Relaxed structures: P-42m AgIn5Se8(001) on I-42d AgGaS2(101)

2 cells of AgIn5Se8(001) on 2 of AgGaS2(101), with [100] along [010]; the film is strained by +1.6% and −1.3% in the plane and +0.0% along its normal. The learned potential PET-MAD placed the film on the substrate, for up to three pairs of terminations. DFT then relaxed up to 6 Å on each side of the interface, with the rest of the substrate held and the rest of the film rigid, and the same atoms of each slab alone.

The interface (24 Ag, 20 Ga, 20 In, 40 S and 32 Se atoms), relaxed in r2SCAN+rVV10:
136
Lattice="5.7346 0 0 0 11.8003 0 0 0 60.48" pbc="T T F"
S 4.384 3.413 6.664
S 1.516 9.313 6.664
S 1.589 1.16 7.46
S 4.456 7.06 7.46
Ga 5.394 5.062 7.675
Ga 2.527 10.963 7.675
Ga 2.873 2.864 8.23
Ga 0.005 8.764 8.23
S 1.555 4.713 8.79
S 4.422 10.613 8.79
Ag 0.126 0.816 9.499
Ag 2.994 6.716 9.499
S 4.058 2.475 10.169
S 1.191 8.375 10.169
Ag 5.728 4.291 10.762
Ag 2.861 10.191 10.762
S 1.434 0.329 11.617
S 4.301 6.229 11.617
Ga 2.867 2.046 12.053
Ga 0 7.947 12.053
S 1.651 3.87 12.68
S 4.518 9.77 12.68
Ga 2.867 5.693 13.306
Ga 0 11.593 13.306
S 4.301 1.511 13.743
S 1.434 7.411 13.743
Ag 0 3.44 14.559
Ag 2.867 9.34 14.559
S 4.084 5.263 15.186
S 1.216 11.163 15.186
Ag 2.867 1.186 15.812
Ag 0 7.087 15.812
S 1.434 3.115 16.629
S 4.301 9.015 16.629
Ga 2.867 4.833 17.065
Ga 0 10.733 17.065
S 4.518 0.756 17.692
S 1.651 6.657 17.692
Ga 0 2.58 18.318
Ga 2.867 8.48 18.318
S 4.301 4.298 18.755
S 1.434 10.198 18.755
Ag 2.867 0.326 19.571
Ag 0 6.227 19.571
S 1.216 2.15 20.198
S 4.084 8.05 20.198
Ag 2.867 3.973 20.824
Ag 0 9.873 20.824
S 4.301 0.002 21.641
S 1.434 5.902 21.641
Ga 0 1.72 22.077
Ga 2.867 7.62 22.077
S 4.518 3.543 22.704
S 1.651 9.443 22.704
Ga 0 5.367 23.33
Ga 2.867 11.267 23.33
S 1.434 1.184 23.767
S 4.301 7.085 23.767
Ag 2.867 3.113 24.583
Ag 0 9.014 24.583
S 1.216 4.937 25.21
S 4.084 10.837 25.21
Ag 0.045 0.818 25.866
Ag 2.926 6.704 25.861
S 4.328 2.762 26.647
S 1.472 8.675 26.565
Ga 0.024 4.483 27.089
Ga 2.902 10.358 27.113
S 1.673 0.382 27.755
S 4.54 6.291 27.751
Ga 0.101 8.116 28.271
Ga 2.928 2.218 28.385
S 1.575 4.058 28.732
S 4.31 9.768 28.834
Ag 5.411 0.253 29.223
Ag 3.129 5.915 29.806
S 1.29 7.624 30.097
Ag 5.7 3.039 30.171
S 3.743 1.71 30.39
Ag 2.792 9.471 31.005
Ag 5.285 6.749 31.586
Se 0.955 2.453 32.741
Se 3.558 5.276 32.712
Se 3.858 11.203 32.799
Se 0.983 8.515 33.189
In 2.272 0.857 34.231
In 5.147 3.805 34.218
In 2.338 6.792 34.453
In 5.056 9.826 34.582
Se 3.811 2.284 35.936
Se 0.681 5.402 35.974
Se 0.756 11.461 36.098
Se 3.88 8.099 36.181
In 2.247 3.837 37.362
In 2.247 9.737 37.362
Se 0.66 2.222 38.663
Se 3.833 5.453 38.662
Se 0.66 8.122 38.663
Se 3.833 11.353 38.662
In 2.246 0.886 40.337
In 5.113 3.839 40.349
In 2.246 6.786 40.337
In 5.113 9.739 40.349
Se 3.53 2.503 41.856
Se 0.963 5.172 41.857
Se 3.53 8.403 41.856
Se 0.963 11.072 41.857
Ag 5.114 0.887 43.223
Ag 5.114 6.787 43.223
Se 0.964 2.505 44.587
Se 3.529 5.171 44.587
Se 0.964 8.405 44.587
Se 3.529 11.071 44.587
In 2.246 0.887 46.106
In 5.114 3.838 46.097
In 2.246 6.787 46.106
In 5.114 9.738 46.097
Se 3.82 2.232 47.779
Se 0.673 5.443 47.782
Se 3.82 8.132 47.779
Se 0.673 11.343 47.782
In 2.247 3.837 49.1
In 2.247 9.737 49.1
Se 0.635 2.256 50.427
Se 3.79 5.465 50.404
Se 0.697 8.115 50.403
Se 3.855 11.325 50.423
In 2.249 0.891 52.043
In 5.134 3.949 52.11
In 2.244 6.789 52.148
In 5.097 9.636 52.108
Se 3.399 2.638 53.593
Se 1.093 10.948 53.596
Se 0.811 5.334 53.661
Se 3.671 8.258 53.653
Ag 5.111 0.892 53.791

The strained slab of P-42m AgIn5Se8(001) alone (4 Ag, 20 In and 32 Se atoms), relaxed in r2SCAN+rVV10:
56
Lattice="5.7346 0 0 0 11.8003 0 0 0 34.56" pbc="T T F"
Ag 5.112 6.793 6.713
Se 0.815 2.351 6.848
Se 3.683 11.23 6.849
Se 3.402 5.047 6.915
Se 1.096 8.535 6.917
In 2.25 0.894 8.357
In 5.139 3.739 8.4
In 5.099 9.853 8.402
In 2.247 6.792 8.468
Se 3.795 2.221 10.102
Se 0.641 5.427 10.085
Se 3.858 8.16 10.082
Se 0.709 11.367 10.104
In 2.251 3.844 11.418
In 2.251 9.744 11.418
Se 0.665 2.229 12.719
Se 3.837 5.46 12.718
Se 0.665 8.13 12.719
Se 3.837 11.36 12.718
In 2.251 0.894 14.393
In 5.118 3.846 14.404
In 2.251 6.794 14.393
In 5.118 9.746 14.404
Se 3.535 2.51 15.911
Se 0.967 5.179 15.912
Se 3.535 8.41 15.911
Se 0.967 11.079 15.912
Ag 5.118 0.895 17.279
Ag 5.118 6.795 17.279
Se 0.969 2.512 18.643
Se 3.534 5.178 18.643
Se 0.969 8.412 18.643
Se 3.534 11.079 18.643
In 2.25 0.895 20.161
In 5.118 3.845 20.152
In 2.25 6.795 20.161
In 5.118 9.745 20.152
Se 3.824 2.239 21.835
Se 0.677 5.45 21.838
Se 3.824 8.139 21.835
Se 0.677 11.35 21.838
In 2.251 3.844 23.156
In 2.251 9.744 23.156
Se 0.64 2.263 24.483
Se 3.795 5.472 24.46
Se 0.702 8.122 24.459
Se 3.86 11.332 24.479
In 2.253 0.899 26.098
In 5.139 3.957 26.166
In 2.249 6.797 26.204
In 5.101 9.643 26.164
Se 3.403 2.646 27.649
Se 0.816 5.341 27.716
Se 3.676 8.266 27.709
Se 1.098 10.955 27.651
Ag 5.115 0.899 27.847

The interface (24 Ag, 20 Ga, 20 In, 40 S and 32 Se atoms), relaxed in r2SCAN+rVV10:
136
Lattice="5.7346 0 0 0 11.8003 0 0 0 61.44" pbc="T T F"
S 0.87 5.686 6.959
S 3.737 11.586 6.959
Ag 2.686 4.28 7.42
Ag 5.554 10.181 7.42
Ag 5.454 1.109 8.204
Ag 2.586 7.009 8.204
S 4.417 3.369 8.733
S 1.55 9.27 8.733
Ga 0.081 5.209 8.997
Ga 2.948 11.109 8.997
S 1.679 1.091 9.724
S 4.546 6.991 9.724
Ga 2.863 2.936 10.377
Ga 5.731 8.836 10.377
S 1.426 4.65 10.794
S 4.293 10.55 10.794
Ag 0.019 0.664 11.598
Ag 2.886 6.564 11.598
S 4.084 2.476 12.241
S 1.216 8.376 12.241
Ag 0 4.3 12.868
Ag 2.867 10.2 12.868
S 1.434 0.329 13.684
S 4.301 6.229 13.684
Ga 2.867 2.046 14.121
Ga 0 7.947 14.121
S 1.651 3.87 14.747
S 4.518 9.77 14.747
Ga 2.867 5.693 15.374
Ga 0 11.593 15.374
S 4.301 1.511 15.81
S 1.434 7.411 15.81
Ag 0 3.44 16.627
Ag 2.867 9.34 16.627
S 4.084 5.263 17.253
S 1.216 11.163 17.253
Ag 2.867 1.186 17.88
Ag 0 7.087 17.88
S 1.434 3.115 18.696
S 4.301 9.015 18.696
Ga 2.867 4.833 19.133
Ga 0 10.733 19.133
S 4.518 0.756 19.759
S 1.651 6.657 19.759
Ga 0 2.58 20.386
Ga 2.867 8.48 20.386
S 4.301 4.298 20.822
S 1.434 10.198 20.822
Ag 2.867 0.326 21.639
Ag 0 6.227 21.639
S 1.216 2.15 22.265
S 4.084 8.05 22.265
Ag 2.867 3.973 22.892
Ag 0 9.873 22.892
S 4.301 0.002 23.708
S 1.434 5.902 23.708
Ga 0 1.72 24.145
Ga 2.867 7.62 24.145
S 4.518 3.543 24.771
S 1.651 9.443 24.771
Ga 0 5.367 25.397
Ga 2.867 11.267 25.397
S 1.441 1.187 25.844
S 4.324 7.105 25.826
Ag 2.91 3.123 26.722
Ag 0.038 9.04 26.718
S 1.183 4.914 27.262
S 4.056 10.834 27.287
Ag 2.998 6.561 27.908
Ag 0.186 0.642 27.99
S 4.426 2.635 28.695
S 1.559 8.565 28.693
Ga 5.73 4.504 29.188
Ga 2.866 10.428 29.201
Ga 2.542 2.342 29.847
Ga 5.441 8.145 29.851
S 4.426 6.193 29.95
S 1.614 0.322 30.055
S 1.55 4.072 30.724
S 4.389 9.843 30.762
Ag 2.633 9.691 32.882
Se 3.923 5.263 33.45
Se 0.811 8.072 33.422
Se 1.034 2.313 33.599
Se 4.136 11.565 33.687
In 2.462 6.673 34.942
In 5.292 3.806 35.021
In 5.335 9.732 35.046
In 2.397 0.944 35.199
Se 3.723 8.338 36.63
Se 1.133 5.194 36.693
Se 3.758 2.538 36.816
Se 1.165 11.009 36.781
In 5.305 0.87 38.045
In 5.305 6.77 38.045
Se 1.156 2.486 39.345
Se 3.718 5.155 39.346
Se 1.156 8.386 39.345
Se 3.718 11.056 39.346
In 2.437 0.872 41.031
In 5.304 3.819 41.02
In 2.437 6.772 41.031
In 5.304 9.72 41.02
Se 4.02 2.205 42.539
Se 0.853 5.436 42.538
Se 4.02 8.105 42.539
Se 0.853 11.336 42.538
Ag 2.437 3.821 43.906
Ag 2.437 9.721 43.906
Se 0.852 2.204 45.27
Se 4.022 5.438 45.27
Se 0.852 8.104 45.27
Se 4.022 11.338 45.27
In 2.437 0.871 46.779
In 5.303 3.821 46.788
In 2.437 6.771 46.779
In 5.303 9.721 46.788
Se 3.731 2.475 48.465
Se 1.143 5.165 48.462
Se 3.731 8.376 48.465
Se 1.143 11.065 48.462
In 5.305 0.87 49.783
In 5.305 6.77 49.783
Se 1.179 2.458 51.106
Se 3.693 5.189 51.11
Se 1.114 8.398 51.087
Se 3.755 11.048 51.086
In 5.307 3.824 52.725
In 2.42 0.769 52.791
In 2.457 6.883 52.792
In 5.302 9.723 52.83
Se 4.151 2.081 54.278
Se 0.722 5.572 54.276
Se 3.869 8.267 54.343
Se 0.994 11.191 54.336
Ag 2.434 3.825 54.474
